Relaxed structures from a DFT study of an adlayer of MoCp on Mo(321)

They can include metastable forms and reference structures, such as a clean host or a free molecule. Learned potentials proposed many of the starting structures, and made any amorphous part.

A slab (C5H5Mo100), relaxed in rev-vdW-DF2 with the first 45 atoms held:
110
Lattice="13.6343 0 0 -5.9991 12.2436 0 0 0 27.5" pbc="T T F"
Mo 0 0 6
Mo 2.363 1.36 6
Mo 4.727 2.721 6
Mo 7.09 4.081 6
Mo 9.453 5.442 6
Mo -1.818 6.802 6
Mo 0.545 8.162 6
Mo 2.909 9.523 6
Mo 5.272 10.883 6
Mo 9.271 0.291 6.841
Mo 11.635 1.652 6.841
Mo 0.364 3.012 6.841
Mo 2.727 4.373 6.841
Mo 5.09 5.733 6.841
Mo 7.453 7.093 6.841
Mo -3.818 8.454 6.841
Mo -1.454 9.814 6.841
Mo 0.909 11.175 6.841
Mo 4.908 0.583 7.683
Mo 7.272 1.943 7.683
Mo 9.635 3.304 7.683
Mo -1.636 4.664 7.683
Mo 0.727 6.025 7.683
Mo 3.09 7.385 7.683
Mo 5.454 8.745 7.683
Mo 7.817 10.106 7.683
Mo -3.454 11.466 7.683
Mo 0.545 0.875 8.525
Mo 2.909 2.235 8.525
Mo 5.272 3.595 8.525
Mo 7.635 4.956 8.525
Mo 9.998 6.316 8.525
Mo -1.272 7.677 8.525
Mo 1.091 9.037 8.525
Mo 3.454 10.397 8.525
Mo 5.817 11.758 8.525
Mo 9.817 1.166 9.366
Mo 12.18 2.526 9.366
Mo 0.909 3.887 9.366
Mo 3.272 5.247 9.366
Mo 5.636 6.608 9.366
Mo 7.999 7.968 9.366
Mo -3.272 9.328 9.366
Mo -0.909 10.689 9.366
Mo 1.454 12.049 9.366
Mo 3.101 0.116 10.216
Mo 5.469 1.472 10.217
Mo 7.832 2.836 10.216
Mo 10.188 4.196 10.217
Mo -1.082 5.549 10.223
Mo 1.28 6.912 10.221
Mo 3.643 8.274 10.214
Mo 6.011 9.635 10.197
Mo -5.253 10.996 10.21
Mo 12.398 0.427 11.079
Mo 1.117 1.782 11.082
Mo 3.489 3.139 11.071
Mo 5.851 4.494 11.071
Mo 8.213 5.867 11.082
Mo -3.062 7.222 11.075
Mo -0.699 8.582 11.067
Mo 1.661 9.941 11.068
Mo 4.021 11.305 11.063
Mo 8.032 0.706 11.911
Mo 10.396 2.071 11.92
Mo -0.887 3.447 11.907
Mo 1.483 4.785 11.915
Mo 3.841 6.146 11.913
Mo 6.189 7.493 11.889
Mo 8.573 8.871 11.915
Mo -2.699 10.236 11.913
Mo -0.333 11.594 11.91
Mo 6.516 10.474 12.674
Mo 3.651 0.994 12.78
Mo 6.019 2.347 12.771
Mo 8.373 3.709 12.773
Mo 10.723 5.059 12.785
Mo -0.561 6.443 12.78
Mo 1.812 7.778 12.767
Mo 4.159 9.129 12.753
Mo -4.703 11.879 12.81
Mo 1.63 2.62 13.486
Mo 3.99 3.966 13.488
Mo 6.345 5.336 13.489
Mo 8.701 6.705 13.503
Mo -2.556 8.039 13.494
Mo -0.213 9.41 13.489
Mo 2.161 10.761 13.484
Mo 4.548 12.107 13.543
Mo 12.91 1.228 13.559
Mo 6.188 0.16 14.232
Mo 8.558 1.512 14.228
Mo 10.911 2.885 14.233
Mo -0.372 4.244 14.221
Mo 1.99 5.601 14.224
Mo 4.366 6.974 14.23
Mo 6.67 8.395 14.224
Mo -2.147 11.054 14.239
Mo -4.529 9.765 14.272
Mo 6.987 11.179 15.05
H 1.351 0.399 16.927
H 12.481 1.385 16.902
C 12.749 0.334 16.975
C -5.562 12.059 17.001
C 7.991 10.638 17.116
C 5.838 11.482 17.071
H 4.754 11.553 17.084
H -4.804 9.954 17.243
C 6.604 10.28 17.168
H 6.206 9.278 17.312

A slab (C5H5Mo100), relaxed in rev-vdW-DF2 with the first 45 atoms held:
110
Lattice="13.6343 0 0 -5.9991 12.2436 0 0 0 27.5" pbc="T T F"
Mo 0 0 6
Mo 2.363 1.36 6
Mo 4.727 2.721 6
Mo 7.09 4.081 6
Mo 9.453 5.442 6
Mo -1.818 6.802 6
Mo 0.545 8.162 6
Mo 2.909 9.523 6
Mo 5.272 10.883 6
Mo 9.271 0.291 6.841
Mo 11.635 1.652 6.841
Mo 0.364 3.012 6.841
Mo 2.727 4.373 6.841
Mo 5.09 5.733 6.841
Mo 7.453 7.093 6.841
Mo -3.818 8.454 6.841
Mo -1.454 9.814 6.841
Mo 0.909 11.175 6.841
Mo 4.908 0.583 7.683
Mo 7.272 1.943 7.683
Mo 9.635 3.304 7.683
Mo -1.636 4.664 7.683
Mo 0.727 6.025 7.683
Mo 3.09 7.385 7.683
Mo 5.454 8.745 7.683
Mo 7.817 10.106 7.683
Mo -3.454 11.466 7.683
Mo 0.545 0.875 8.525
Mo 2.909 2.235 8.525
Mo 5.272 3.595 8.525
Mo 7.635 4.956 8.525
Mo 9.998 6.316 8.525
Mo -1.272 7.677 8.525
Mo 1.091 9.037 8.525
Mo 3.454 10.397 8.525
Mo 5.817 11.758 8.525
Mo 9.817 1.166 9.366
Mo 12.18 2.526 9.366
Mo 0.909 3.887 9.366
Mo 3.272 5.247 9.366
Mo 5.636 6.608 9.366
Mo 7.999 7.968 9.366
Mo -3.272 9.328 9.366
Mo -0.909 10.689 9.366
Mo 1.454 12.049 9.366
Mo 3.101 0.116 10.216
Mo 5.469 1.472 10.217
Mo 7.832 2.836 10.216
Mo 10.188 4.196 10.217
Mo -1.082 5.549 10.224
Mo 1.28 6.912 10.221
Mo 3.643 8.274 10.214
Mo 6.011 9.635 10.197
Mo -5.253 10.996 10.21
Mo 12.398 0.427 11.079
Mo 1.117 1.782 11.082
Mo 3.489 3.14 11.071
Mo 5.851 4.494 11.071
Mo 8.213 5.867 11.082
Mo -3.062 7.222 11.075
Mo -0.699 8.582 11.067
Mo 1.661 9.941 11.068
Mo 4.021 11.305 11.063
Mo 8.032 0.706 11.911
Mo 10.396 2.071 11.92
Mo -0.887 3.446 11.907
Mo 1.483 4.785 11.915
Mo 3.841 6.146 11.913
Mo 6.189 7.493 11.889
Mo 8.573 8.871 11.914
Mo -2.699 10.236 11.913
Mo -0.333 11.594 11.909
Mo 6.516 10.474 12.673
Mo 3.651 0.994 12.78
Mo 6.019 2.347 12.771
Mo 8.373 3.709 12.773
Mo 10.723 5.059 12.786
Mo -0.561 6.443 12.78
Mo 1.812 7.778 12.767
Mo 4.16 9.129 12.753
Mo -4.703 11.879 12.81
Mo 1.63 2.62 13.486
Mo 3.99 3.966 13.488
Mo 6.345 5.336 13.489
Mo 8.701 6.705 13.504
Mo -2.555 8.039 13.494
Mo -0.213 9.41 13.489
Mo 2.161 10.761 13.484
Mo 4.547 12.107 13.543
Mo 12.909 1.226 13.559
Mo 6.188 0.159 14.232
Mo 8.557 1.512 14.228
Mo 10.911 2.884 14.232
Mo -0.372 4.243 14.221
Mo 1.99 5.601 14.224
Mo 4.367 6.975 14.23
Mo 6.672 8.395 14.225
Mo -2.146 11.054 14.238
Mo -4.527 9.767 14.273
Mo 6.986 11.176 15.05
H 1.218 0.59 16.893
H 12.256 1.307 16.936
C 12.636 0.29 16.996
C -5.627 12.157 16.982
C 8.077 10.733 17.083
H 4.762 11.305 17.134
C 5.848 11.349 17.101
H -4.647 10.142 17.191
C 6.735 10.233 17.17
H 6.45 9.194 17.321

A slab (C5H5Mo100), relaxed in rev-vdW-DF2 with the first 45 atoms held:
110
Lattice="13.6343 0 0 -5.9991 12.2436 0 0 0 27.5" pbc="T T F"
Mo 0 0 6
Mo 2.363 1.36 6
Mo 4.727 2.721 6
Mo 7.09 4.081 6
Mo 9.453 5.442 6
Mo -1.818 6.802 6
Mo 0.545 8.162 6
Mo 2.909 9.523 6
Mo 5.272 10.883 6
Mo 9.271 0.291 6.841
Mo 11.635 1.652 6.841
Mo 0.364 3.012 6.841
Mo 2.727 4.373 6.841
Mo 5.09 5.733 6.841
Mo 7.453 7.093 6.841
Mo -3.818 8.454 6.841
Mo -1.454 9.814 6.841
Mo 0.909 11.175 6.841
Mo 4.908 0.583 7.683
Mo 7.272 1.943 7.683
Mo 9.635 3.304 7.683
Mo -1.636 4.664 7.683
Mo 0.727 6.025 7.683
Mo 3.09 7.385 7.683
Mo 5.454 8.745 7.683
Mo 7.817 10.106 7.683
Mo -3.454 11.466 7.683
Mo 0.545 0.875 8.525
Mo 2.909 2.235 8.525
Mo 5.272 3.595 8.525
Mo 7.635 4.956 8.525
Mo 9.998 6.316 8.525
Mo -1.272 7.677 8.525
Mo 1.091 9.037 8.525
Mo 3.454 10.397 8.525
Mo 5.817 11.758 8.525
Mo 9.817 1.166 9.366
Mo 12.18 2.526 9.366
Mo 0.909 3.887 9.366
Mo 3.272 5.247 9.366
Mo 5.636 6.608 9.366
Mo 7.999 7.968 9.366
Mo -3.272 9.328 9.366
Mo -0.909 10.689 9.366
Mo 1.454 12.049 9.366
Mo 3.109 0.113 10.21
Mo 5.464 1.476 10.216
Mo 7.833 2.832 10.217
Mo 10.195 4.196 10.216
Mo -1.083 5.556 10.217
Mo 1.281 6.909 10.224
Mo 3.643 8.273 10.221
Mo 6.006 9.634 10.214
Mo -5.26 10.995 10.197
Mo 12.384 0.421 11.063
Mo 1.127 1.788 11.079
Mo 3.481 3.142 11.082
Mo 5.852 4.5 11.071
Mo 8.214 5.855 11.071
Mo -3.058 7.227 11.082
Mo -0.699 8.582 11.075
Mo 1.664 9.942 11.067
Mo 4.024 11.301 11.068
Mo 8.029 0.711 11.91
Mo 10.395 2.066 11.911
Mo -0.875 3.431 11.92
Mo 1.477 4.807 11.907
Mo 3.846 6.145 11.915
Mo 6.205 7.506 11.913
Mo 8.553 8.853 11.889
Mo -2.698 10.231 11.915
Mo -0.335 11.597 11.913
Mo -4.755 11.835 12.673
Mo 3.66 0.996 12.81
Mo 6.014 2.354 12.78
Mo 8.383 3.708 12.771
Mo 10.736 5.07 12.773
Mo -0.548 6.419 12.785
Mo 1.802 7.803 12.78
Mo 4.175 9.138 12.767
Mo 6.523 10.489 12.753
Mo 12.91 1.224 13.543
Mo 3.993 3.981 13.486
Mo 6.354 5.327 13.488
Mo 8.708 6.697 13.489
Mo -2.57 8.065 13.503
Mo -0.192 9.399 13.494
Mo 2.15 10.77 13.489
Mo 4.525 12.121 13.484
Mo 1.639 2.587 13.559
Mo 6.216 0.171 14.238
Mo 8.552 1.52 14.232
Mo 10.921 2.872 14.228
Mo -0.36 4.245 14.233
Mo 1.992 5.604 14.221
Mo 4.353 6.961 14.224
Mo 6.729 8.335 14.23
Mo -4.601 9.756 14.224
Mo -2.165 11.126 14.272
Mo 1.716 0.294 15.049
H 3.692 1.803 16.915
H 1.164 2.729 16.913
C 2.792 1.198 16.994
C 1.458 1.685 16.981
C 0.573 0.567 17.08
H 13.121 0.612 17.101
C -3.253 12.018 17.104
H -2.395 11.355 17.224
C -4.631 11.627 17.168
H -5.003 10.614 17.313

A slab (C10H10Mo101), relaxed in rev-vdW-DF2 with the first 45 atoms held:
121
Lattice="13.6343 0 0 -5.9991 12.2436 0 0 0 27.5" pbc="T T F"
Mo 0 0 6
Mo 2.363 1.36 6
Mo 4.727 2.721 6
Mo 7.09 4.081 6
Mo 9.453 5.442 6
Mo -1.818 6.802 6
Mo 0.545 8.162 6
Mo 2.909 9.523 6
Mo 5.272 10.883 6
Mo 9.271 0.291 6.841
Mo 11.635 1.652 6.841
Mo 0.364 3.012 6.841
Mo 2.727 4.373 6.841
Mo 5.09 5.733 6.841
Mo 7.453 7.093 6.841
Mo -3.818 8.454 6.841
Mo -1.454 9.814 6.841
Mo 0.909 11.175 6.841
Mo 4.908 0.583 7.683
Mo 7.272 1.943 7.683
Mo 9.635 3.304 7.683
Mo -1.636 4.664 7.683
Mo 0.727 6.025 7.683
Mo 3.09 7.385 7.683
Mo 5.454 8.745 7.683
Mo 7.817 10.106 7.683
Mo -3.454 11.466 7.683
Mo 0.545 0.875 8.525
Mo 2.909 2.235 8.525
Mo 5.272 3.595 8.525
Mo 7.635 4.956 8.525
Mo 9.998 6.316 8.525
Mo -1.272 7.677 8.525
Mo 1.091 9.037 8.525
Mo 3.454 10.397 8.525
Mo 5.817 11.758 8.525
Mo 9.817 1.166 9.366
Mo 12.18 2.526 9.366
Mo 0.909 3.887 9.366
Mo 3.272 5.247 9.366
Mo 5.636 6.608 9.366
Mo 7.999 7.968 9.366
Mo -3.272 9.328 9.366
Mo -0.909 10.689 9.366
Mo 1.454 12.049 9.366
Mo 3.096 0.108 10.222
Mo 5.461 1.475 10.216
Mo 7.824 2.825 10.187
Mo 10.189 4.193 10.205
Mo -1.079 5.556 10.211
Mo 1.286 6.917 10.214
Mo 3.654 8.277 10.218
Mo 6.005 9.637 10.217
Mo -5.273 10.992 10.218
Mo 12.388 0.424 11.078
Mo 1.116 1.78 11.065
Mo 3.48 3.142 11.054
Mo 5.852 4.509 11.068
Mo 8.201 5.868 11.075
Mo -3.064 7.225 11.086
Mo -0.705 8.577 11.078
Mo 1.672 9.942 11.066
Mo 4.028 11.304 11.082
Mo 8.019 0.705 11.896
Mo 10.37 2.051 11.899
Mo -0.889 3.431 11.904
Mo 1.47 4.786 11.91
Mo 3.861 6.147 11.905
Mo 6.22 7.506 11.932
Mo 8.583 8.889 11.918
Mo -2.71 10.256 11.903
Mo -0.339 11.575 11.896
Mo 5.986 2.317 12.716
Mo 8.346 3.684 12.683
Mo 10.73 5.054 12.743
Mo 3.609 0.999 12.768
Mo -0.522 6.439 12.788
Mo 1.84 7.791 12.772
Mo 4.186 9.155 12.778
Mo 6.545 10.501 12.777
Mo -4.749 11.877 12.78
Mo 3.976 3.966 13.449
Mo 12.898 1.27 13.5
Mo 1.626 2.599 13.488
Mo -0.185 9.427 13.461
Mo 2.177 10.792 13.502
Mo 4.495 12.163 13.508
Mo 6.396 5.273 13.614
Mo 8.737 6.707 13.582
Mo -2.534 8.043 13.568
Mo 6.169 0.138 14.188
Mo 2.04 5.588 14.223
Mo 4.384 6.962 14.22
Mo 6.723 8.334 14.246
Mo -4.549 9.701 14.23
Mo -2.203 11.058 14.217
Mo 8.523 1.664 14.305
Mo 10.913 2.94 14.277
Mo -0.362 4.307 14.303
Mo 8.879 4.478 15.139
Mo -2.278 5.894 15.193
H 5.779 4.24 15.535
H 7.138 1.939 15.929
C 6.789 4.194 16.005
H 0.327 7.304 16.109
C 7.55 2.962 16.187
C -0.574 6.879 16.549
H -1.941 8.648 16.634
C -1.775 7.589 16.813
C 7.363 5.183 16.868
H 0.01 4.744 16.983
C -0.76 5.521 16.953
H 7.006 6.204 16.979
C 8.566 3.233 17.168
C -2.706 6.681 17.396
C -2.08 5.405 17.491
H 9.277 2.508 17.557
C 8.454 4.593 17.552
H 9.923 6.945 17.71
H 11.138 4.496 17.912
H 9.075 5.091 18.288

A slab (C10H10Mo101), relaxed in rev-vdW-DF2 with the first 45 atoms held:
121
Lattice="13.6343 0 0 -5.9991 12.2436 0 0 0 27.5" pbc="T T F"
Mo 0 0 6
Mo 2.363 1.36 6
Mo 4.727 2.721 6
Mo 7.09 4.081 6
Mo 9.453 5.442 6
Mo -1.818 6.802 6
Mo 0.545 8.162 6
Mo 2.909 9.523 6
Mo 5.272 10.883 6
Mo 9.271 0.291 6.841
Mo 11.635 1.652 6.841
Mo 0.364 3.012 6.841
Mo 2.727 4.373 6.841
Mo 5.09 5.733 6.841
Mo 7.453 7.093 6.841
Mo -3.818 8.454 6.841
Mo -1.454 9.814 6.841
Mo 0.909 11.175 6.841
Mo 4.908 0.583 7.683
Mo 7.272 1.943 7.683
Mo 9.635 3.304 7.683
Mo -1.636 4.664 7.683
Mo 0.727 6.025 7.683
Mo 3.09 7.385 7.683
Mo 5.454 8.745 7.683
Mo 7.817 10.106 7.683
Mo -3.454 11.466 7.683
Mo 0.545 0.875 8.525
Mo 2.909 2.235 8.525
Mo 5.272 3.595 8.525
Mo 7.635 4.956 8.525
Mo 9.998 6.316 8.525
Mo -1.272 7.677 8.525
Mo 1.091 9.037 8.525
Mo 3.454 10.397 8.525
Mo 5.817 11.758 8.525
Mo 9.817 1.166 9.366
Mo 12.18 2.526 9.366
Mo 0.909 3.887 9.366
Mo 3.272 5.247 9.366
Mo 5.636 6.608 9.366
Mo 7.999 7.968 9.366
Mo -3.272 9.328 9.366
Mo -0.909 10.689 9.366
Mo 1.454 12.049 9.366
Mo 3.096 0.108 10.222
Mo 5.461 1.475 10.216
Mo 7.824 2.825 10.188
Mo 10.189 4.193 10.205
Mo -1.079 5.556 10.211
Mo 1.286 6.917 10.214
Mo 3.654 8.277 10.218
Mo 6.005 9.637 10.217
Mo -5.273 10.992 10.218
Mo 12.388 0.424 11.078
Mo 1.116 1.78 11.065
Mo 3.48 3.142 11.054
Mo 5.852 4.509 11.068
Mo 8.201 5.868 11.075
Mo -3.064 7.224 11.087
Mo -0.705 8.577 11.078
Mo 1.671 9.941 11.066
Mo 4.028 11.304 11.081
Mo 8.018 0.704 11.895
Mo 10.37 2.051 11.899
Mo -0.889 3.43 11.904
Mo 1.471 4.786 11.911
Mo 3.861 6.147 11.905
Mo 6.22 7.506 11.933
Mo 8.582 8.889 11.918
Mo -2.71 10.256 11.903
Mo -0.339 11.574 11.895
Mo 5.986 2.317 12.716
Mo 8.345 3.684 12.684
Mo 10.73 5.053 12.744
Mo 3.609 1 12.768
Mo -0.522 6.439 12.789
Mo 1.84 7.791 12.772
Mo 4.186 9.155 12.778
Mo 6.546 10.5 12.777
Mo -4.75 11.877 12.78
Mo 3.978 3.966 13.449
Mo 12.898 1.27 13.5
Mo 1.626 2.599 13.488
Mo -0.185 9.427 13.461
Mo 2.177 10.791 13.501
Mo 4.495 12.162 13.508
Mo 6.395 5.275 13.611
Mo 8.735 6.705 13.583
Mo -2.535 8.042 13.568
Mo 6.167 0.137 14.187
Mo 2.041 5.588 14.223
Mo 4.384 6.961 14.221
Mo 6.723 8.334 14.246
Mo -4.549 9.7 14.23
Mo -2.204 11.057 14.217
Mo 8.522 1.659 14.302
Mo 10.914 2.939 14.278
Mo -0.362 4.309 14.303
Mo 8.88 4.471 15.14
Mo -2.281 5.895 15.194
H 5.788 4.236 15.558
H 7.139 1.924 15.92
C 6.796 4.178 16.026
H 0.296 7.358 16.102
C 7.556 2.945 16.185
C -0.593 6.912 16.546
H -2 8.647 16.653
C -1.808 7.591 16.823
C 7.382 5.157 16.892
C -0.745 5.546 16.942
H 0.044 4.788 16.963
H 7.03 6.178 17.016
C 8.583 3.201 17.159
C -2.714 6.658 17.405
H 9.295 2.469 17.533
C -2.058 5.396 17.487
C 8.478 4.557 17.56
H 9.913 6.898 17.729
H 11.182 4.474 17.901
H 9.107 5.043 18.297

A slab (C10H10Mo101), relaxed in rev-vdW-DF2 with the first 45 atoms held:
121
Lattice="13.6343 0 0 -5.9991 12.2436 0 0 0 27.5" pbc="T T F"
Mo 0 0 6
Mo 2.363 1.36 6
Mo 4.727 2.721 6
Mo 7.09 4.081 6
Mo 9.453 5.442 6
Mo -1.818 6.802 6
Mo 0.545 8.162 6
Mo 2.909 9.523 6
Mo 5.272 10.883 6
Mo 9.271 0.291 6.841
Mo 11.635 1.652 6.841
Mo 0.364 3.012 6.841
Mo 2.727 4.373 6.841
Mo 5.09 5.733 6.841
Mo 7.453 7.093 6.841
Mo -3.818 8.454 6.841
Mo -1.454 9.814 6.841
Mo 0.909 11.175 6.841
Mo 4.908 0.583 7.683
Mo 7.272 1.943 7.683
Mo 9.635 3.304 7.683
Mo -1.636 4.664 7.683
Mo 0.727 6.025 7.683
Mo 3.09 7.385 7.683
Mo 5.454 8.745 7.683
Mo 7.817 10.106 7.683
Mo -3.454 11.466 7.683
Mo 0.545 0.875 8.525
Mo 2.909 2.235 8.525
Mo 5.272 3.595 8.525
Mo 7.635 4.956 8.525
Mo 9.998 6.316 8.525
Mo -1.272 7.677 8.525
Mo 1.091 9.037 8.525
Mo 3.454 10.397 8.525
Mo 5.817 11.758 8.525
Mo 9.817 1.166 9.366
Mo 12.18 2.526 9.366
Mo 0.909 3.887 9.366
Mo 3.272 5.247 9.366
Mo 5.636 6.608 9.366
Mo 7.999 7.968 9.366
Mo -3.272 9.328 9.366
Mo -0.909 10.689 9.366
Mo 1.454 12.049 9.366
Mo 3.104 0.11 10.203
Mo 5.464 1.476 10.201
Mo 7.836 2.831 10.211
Mo 10.192 4.198 10.214
Mo -1.08 5.553 10.217
Mo 1.284 6.909 10.223
Mo 3.636 8.273 10.22
Mo 6.003 9.628 10.22
Mo -5.265 10.992 10.2
Mo 12.38 0.422 11.053
Mo 1.12 1.788 11.073
Mo 3.472 3.145 11.076
Mo 5.855 4.508 11.078
Mo 8.208 5.858 11.078
Mo -3.055 7.227 11.079
Mo -0.696 8.578 11.073
Mo 1.665 9.95 11.074
Mo 4.02 11.303 11.07
Mo 8.031 0.714 11.913
Mo 10.398 2.072 11.912
Mo -0.869 3.433 11.918
Mo 1.487 4.802 11.908
Mo 3.855 6.149 11.922
Mo 6.199 7.524 11.906
Mo 8.557 8.848 11.891
Mo -2.7 10.224 11.914
Mo -0.35 11.582 11.895
Mo 5.971 2.321 12.7
Mo -4.766 11.829 12.663
Mo 3.625 0.971 12.785
Mo 8.4 3.724 12.8
Mo 10.743 5.082 12.778
Mo -0.536 6.42 12.78
Mo 1.802 7.804 12.78
Mo 4.159 9.134 12.776
Mo 6.498 10.508 12.759
Mo 12.899 1.231 13.543
Mo 4.018 3.964 13.548
Mo 8.725 6.723 13.486
Mo -2.554 8.075 13.505
Mo -0.186 9.414 13.497
Mo 2.148 10.793 13.51
Mo 4.538 12.117 13.491
Mo 1.642 2.583 13.56
Mo 6.382 5.318 13.562
Mo 6.172 0.23 14.234
Mo 10.955 2.876 14.236
Mo -0.353 4.238 14.237
Mo 2.006 5.589 14.223
Mo 4.358 6.968 14.229
Mo 6.712 8.334 14.223
Mo -4.61 9.755 14.225
Mo 8.565 1.602 14.278
Mo -2.167 11.123 14.27
Mo 1.671 0.272 15.042
Mo 6.513 3.069 15.065
H 8.809 4.309 16.764
H 6.474 5.651 16.793
C 7.825 3.87 16.91
C 6.591 4.577 16.91
H 12.97 0.189 17.009
C 0.417 0.297 17.038
C 1.138 1.527 17.016
H 3.331 1.956 17.016
H 0.7 2.52 16.967
C 2.527 1.23 17.055
C 7.546 2.486 17.119
C 5.539 3.634 17.126
C -4.634 11.474 17.109
C -3.321 12.052 17.11
H 8.283 1.692 17.24
H 4.483 3.879 17.198
H -4.866 10.415 17.217
H -2.385 11.507 17.236
C 6.128 2.34 17.257
H 5.606 1.409 17.467

A slab (C10H10Mo101), relaxed in rev-vdW-DF2 with the first 45 atoms held:
121
Lattice="13.6343 0 0 -5.9991 12.2436 0 0 0 27.5" pbc="T T F"
Mo 0 0 6
Mo 2.363 1.36 6
Mo 4.727 2.721 6
Mo 7.09 4.081 6
Mo 9.453 5.442 6
Mo -1.818 6.802 6
Mo 0.545 8.162 6
Mo 2.909 9.523 6
Mo 5.272 10.883 6
Mo 9.271 0.291 6.841
Mo 11.635 1.652 6.841
Mo 0.364 3.012 6.841
Mo 2.727 4.373 6.841
Mo 5.09 5.733 6.841
Mo 7.453 7.093 6.841
Mo -3.818 8.454 6.841
Mo -1.454 9.814 6.841
Mo 0.909 11.175 6.841
Mo 4.908 0.583 7.683
Mo 7.272 1.943 7.683
Mo 9.635 3.304 7.683
Mo -1.636 4.664 7.683
Mo 0.727 6.025 7.683
Mo 3.09 7.385 7.683
Mo 5.454 8.745 7.683
Mo 7.817 10.106 7.683
Mo -3.454 11.466 7.683
Mo 0.545 0.875 8.525
Mo 2.909 2.235 8.525
Mo 5.272 3.595 8.525
Mo 7.635 4.956 8.525
Mo 9.998 6.316 8.525
Mo -1.272 7.677 8.525
Mo 1.091 9.037 8.525
Mo 3.454 10.397 8.525
Mo 5.817 11.758 8.525
Mo 9.817 1.166 9.366
Mo 12.18 2.526 9.366
Mo 0.909 3.887 9.366
Mo 3.272 5.247 9.366
Mo 5.636 6.608 9.366
Mo 7.999 7.968 9.366
Mo -3.272 9.328 9.366
Mo -0.909 10.689 9.366
Mo 1.454 12.049 9.366
Mo 3.103 0.117 10.214
Mo 5.464 1.472 10.217
Mo 7.828 2.828 10.223
Mo 10.18 4.192 10.221
Mo -1.087 5.547 10.22
Mo 1.28 6.911 10.2
Mo 3.649 8.273 10.203
Mo 6.01 9.638 10.2
Mo -5.253 10.993 10.211
Mo 12.399 0.427 11.077
Mo 1.118 1.777 11.079
Mo 3.49 3.145 11.079
Mo 5.848 4.497 11.072
Mo 8.209 5.869 11.075
Mo -3.07 7.222 11.07
Mo -0.709 8.585 11.054
Mo 1.666 9.95 11.073
Mo 4.017 11.307 11.076
Mo 8.031 0.721 11.908
Mo 10.399 2.067 11.922
Mo -0.891 3.442 11.906
Mo 1.467 4.767 11.892
Mo 3.844 6.142 11.915
Mo 6.194 7.501 11.894
Mo 8.576 8.876 11.913
Mo -2.691 10.235 11.912
Mo -0.324 11.595 11.919
Mo 1.778 7.748 12.665
Mo 6.517 10.482 12.697
Mo 3.653 1.001 12.778
Mo 6.008 2.338 12.779
Mo 8.346 3.722 12.78
Mo 10.702 5.053 12.776
Mo -0.594 6.425 12.756
Mo 4.172 9.134 12.785
Mo -4.688 11.886 12.801
Mo 1.635 2.641 13.486
Mo 3.989 3.994 13.505
Mo 6.358 5.333 13.497
Mo 8.691 6.713 13.51
Mo -2.552 8.036 13.49
Mo -0.189 9.392 13.545
Mo 4.563 12.125 13.549
Mo 12.925 1.236 13.56
Mo 2.188 10.748 13.56
Mo 6.192 0.158 14.238
Mo 8.55 1.508 14.223
Mo 10.903 2.887 14.228
Mo -0.379 4.251 14.222
Mo 1.931 5.678 14.225
Mo 6.718 8.393 14.236
Mo -2.134 11.04 14.236
Mo 4.379 7.039 14.27
Mo -4.524 9.765 14.278
Mo 2.221 8.436 15.041
Mo 7.051 11.231 15.062
H 1.621 0.365 16.771
H 12.835 1.545 16.818
C 13.025 0.48 16.926
H -0.206 8.592 16.877
C -5.329 12.103 16.916
C 0.879 8.568 16.96
C 1.744 9.702 17.016
H 1.436 10.743 16.973
H 1.321 6.367 17.117
C 1.687 7.392 17.056
C 3.08 9.233 17.133
C 8.12 10.701 17.106
C 6.04 11.71 17.126
C 3.056 7.806 17.157
H 3.969 9.854 17.167
H -4.724 9.957 17.221
C 6.715 10.457 17.244
H 4.968 11.88 17.192
H 3.911 7.149 17.314
H 6.26 9.489 17.444
